Relaxed crystal structures

Ni2SnSe2 (I4/mmm), relaxed in r2SCAN+rVV10:
{"group": "I4/mmm", "cell": {"a": 3.609, "c": 13.998}, "sites": [["Ni", "4d", 0, 0.5, 0.25], ["Sn", "2a", 0, 0, 0], ["Se", "4e", 0, 0, 0.3609]]}

PdCu2Sn2 (I4/mmm), relaxed in r2SCAN+rVV10:
{"group": "I4/mmm", "cell": {"a": 3.31, "c": 15.729}, "sites": [["Cu", "4d", 0, 0.5, 0.25], ["Pd", "2a", 0, 0, 0], ["Sn", "4e", 0, 0, 0.3925]]}

Pt2SnH2 (I4/mmm), relaxed in r2SCAN+rVV10:
{"group": "I4/mmm", "cell": {"a": 3.215, "c": 11.57}, "sites": [["H", "4d", 0, 0.5, 0.25], ["Sn", "2a", 0, 0, 0], ["Pt", "4e", 0, 0, 0.3433]]}

Au2TlSn2 (I4/mmm), relaxed in r2SCAN+rVV10:
{"group": "I4/mmm", "cell": {"a": 4.745, "c": 11.345}, "sites": [["Au", "4d", 0, 0.5, 0.25], ["Tl", "2a", 0, 0, 0], ["Sn", "4e", 0, 0, 0.3703]]}

Sn2O2Br (I4/mmm), relaxed in r2SCAN+rVV10:
{"group": "I4/mmm", "cell": {"a": 3.796, "c": 12.639}, "sites": [["O", "4d", 0, 0.5, 0.25], ["Br", "2a", 0, 0, 0], ["Sn", "4e", 0, 0, 0.3412]]}

Sn2O2I (I4/mmm), relaxed in r2SCAN+rVV10:
{"group": "I4/mmm", "cell": {"a": 3.842, "c": 13.231}, "sites": [["O", "4d", 0, 0.5, 0.25], ["I", "2a", 0, 0, 0], ["Sn", "4e", 0, 0, 0.3363]]}

Ru2SnP2 (I4/mmm), relaxed in r2SCAN+rVV10:
{"group": "I4/mmm", "cell": {"a": 4.137, "c": 9.081}, "sites": [["Ru", "4d", 0, 0.5, 0.25], ["Sn", "2a", 0, 0, 0], ["P", "4e", 0, 0, 0.373]]}

Ir2SnSi2 (I4/mmm), relaxed in r2SCAN+rVV10:
{"group": "I4/mmm", "cell": {"a": 4.13, "c": 9.669}, "sites": [["Ir", "4d", 0, 0.5, 0.25], ["Sn", "2a", 0, 0, 0], ["Si", "4e", 0, 0, 0.3764]]}

Rh2Sn2I (I4/mmm), relaxed in r2SCAN:
{"group": "I4/mmm", "cell": {"a": 3.889, "c": 16.254}, "sites": [["Rh", "4d", 0, 0.5, 0.25], ["I", "2a", 0, 0, 0], ["Sn", "4e", 0, 0, 0.3608]]}

KAu2Sn2 (I4/mmm), relaxed in r2SCAN+rVV10:
{"group": "I4/mmm", "cell": {"a": 4.833, "c": 11.145}, "sites": [["Au", "4d", 0, 0.5, 0.25], ["K", "2a", 0, 0, 0], ["Sn", "4e", 0, 0, 0.3668]]}
